Relaxed surfaces of CaY2S4 (P2/m)

Miller indices refer to the conventional cell with roughly a = 6.9 Å, b = 4.0 Å, c = 6.8 Å, beta = 109.5°. A slab's termination, or an adsorbate's site, needn't be the most stable one. Unless it was free, the lattice is the bulk crystal's, which may come from another functional.

A (111) slab (4 Ca, 16 S and 8 Y atoms), relaxed in r2SCAN+rVV10:
28
Lattice="7.8426 0 0 -0.1766 7.9222 0 0 0 23.9467" pbc="T T F"
S 7.618 4.174 7.168
Ca 5.927 2.04 7.744
S 3.773 7.747 7.722
S 3.826 4.005 7.8
Y 1.763 5.78 7.836
Y 5.737 5.892 7.885
S -0.174 7.807 7.87
S 1.781 5.927 10.513
S 5.683 6.005 10.518
Y 3.704 7.903 10.499
S 5.836 1.882 10.583
Ca 3.819 3.901 10.568
Y 7.646 7.888 10.551
S 1.925 1.836 10.721
S 3.695 7.904 13.226
Y 1.916 1.837 13.447
Y 5.816 1.852 13.396
S -0.063 3.734 13.429
S 3.839 3.812 13.434
Ca 1.801 5.839 13.378
S 7.627 7.858 13.364
S 5.794 1.932 16.077
Y 7.726 3.848 16.062
Y 3.857 3.959 16.111
S 1.794 5.735 16.147
S 1.847 1.993 16.224
Ca 7.535 7.699 16.203
S 5.844 5.566 16.779

A (10-1) slab (6 Ca, 24 S and 12 Y atoms), relaxed in r2SCAN+rVV10:
42
Lattice="3.9733 0 0 0 15.9901 0 0 0 31.9326" pbc="T T F"
S 0 12.201 7.67
Y 1.987 13.968 7.717
S 0 15.836 7.791
S 1.987 5.992 10.144
Ca 0 11.927 10.325
S 1.987 9.714 10.418
S 1.987 14.01 10.443
Y 0 15.935 10.38
S 1.987 1.972 10.492
Ca 0 4.007 10.588
Y 0 7.79 10.589
S 0 0.058 13.175
Y 1.987 1.882 13.222
S 0 7.969 13.168
Y 1.987 9.891 13.159
S 0 11.706 13.2
S 0 3.787 13.317
S 1.987 9.885 15.887
Y 0 11.838 15.92
S 1.987 1.92 15.976
Y 0 3.83 16.013
S 1.987 5.784 16.045
Ca 0 7.834 15.966
S 1.987 13.748 15.957
Ca 0 15.829 15.966
S 0 11.882 18.616
S 0 3.962 18.733
Y 1.987 13.786 18.711
Y 1.987 5.777 18.774
S 0 7.7 18.765
S 0 15.61 18.758
Y 0 7.878 21.344
Ca 0 11.661 21.344
S 1.987 13.696 21.441
S 1.987 1.658 21.49
S 1.987 5.954 21.515
Ca 0 3.741 21.607
Y 0 15.723 21.553
S 1.987 9.676 21.788
S 0 15.822 24.142
Y 1.987 1.7 24.215
S 0 3.467 24.263

A (001) slab (4 Ca, 16 S and 8 Y atoms), relaxed in r2SCAN+rVV10:
28
Lattice="6.7616 0 0 0 7.9467 0 0 0 28.3336" pbc="T T F"
Ca 6.712 0 8.017
S 2.199 0 9.338
S 5.543 1.92 9.364
S 2.233 3.973 9.407
S 5.543 6.027 9.364
Y 4.447 3.973 10.841
Y 1.082 2.043 10.867
Y 1.082 5.904 10.867
Y 4.48 0 11.018
S 0.015 0 12.376
S 6.708 3.973 12.365
S 3.3 1.997 12.472
S 3.3 5.95 12.472
Ca 2.132 0 14.169
Ca 2.128 3.973 14.165
S 0.959 1.977 15.862
S 0.959 5.97 15.862
S 4.314 0 15.969
S 4.245 3.973 15.957
Y 6.542 3.973 17.316
Y 6.574 0 17.493
Y 3.178 1.931 17.466
Y 3.178 6.016 17.466
S 2.027 0 18.927
S 5.479 2.053 18.97
S 2.061 3.973 18.995
S 5.479 5.893 18.97
Ca 4.309 3.973 20.316

A (110) slab (8 Ca, 32 S and 16 Y atoms), relaxed in r2SCAN+rVV10:
56
Lattice="7.8426 0 0 3.6728 13.2111 0 0 0 28.8185" pbc="T T F"
S 3.756 10.523 7.523
Ca 0.118 0.061 7.949
S 1.809 2.166 8.114
S 7.605 8.664 8.521
S 5.853 1.764 8.591
Y 5.69 10.234 9.342
Y 9.556 10.244 9.305
Y 3.779 3.363 9.398
Y 7.756 3.482 9.451
S 5.75 5.171 10.094
S 7.615 11.921 10.135
S 1.866 5.179 10.236
S 3.673 12.04 10.433
Ca 7.723 7.158 10.821
Ca 5.828 0.573 11.117
S 9.575 9.127 11.726
S 5.622 9.034 11.793
S 3.783 2.394 11.898
S 7.705 2.494 11.891
Y 1.812 4.179 12.735
Y 5.719 4.191 12.693
Y 3.654 10.77 12.73
Y 7.567 10.753 12.698
S 7.659 5.894 13.535
S 9.476 12.465 13.605
S 3.771 5.806 13.65
S 5.629 12.406 13.658
Ca 5.664 7.73 14.35
Ca 3.806 1.114 14.469
S 5.699 3.038 15.168
S 3.666 9.591 15.214
S 7.513 9.649 15.16
S 1.81 2.95 15.284
Y 3.75 4.653 16.125
Y 7.658 4.665 16.084
Y 5.576 11.302 16.121
Y 9.488 11.285 16.088
S 1.765 6.351 16.927
S 5.686 6.45 16.921
S 7.521 13.021 17.025
S 11.409 12.929 17.092
Ca 3.642 8.271 17.702
Ca 1.747 1.686 17.998
S 9.469 10.015 18.386
S 7.604 3.665 18.582
S 3.719 3.673 18.724
S 5.527 10.134 18.683
Y 1.714 5.362 19.367
Y 5.69 5.481 19.42
Y 3.586 11.812 19.514
Y 7.452 11.821 19.476
S 3.617 7.08 20.228
S 1.864 0.18 20.298
S 7.66 6.679 20.705
Ca 9.352 8.784 20.869
S 9.387 11.533 21.296
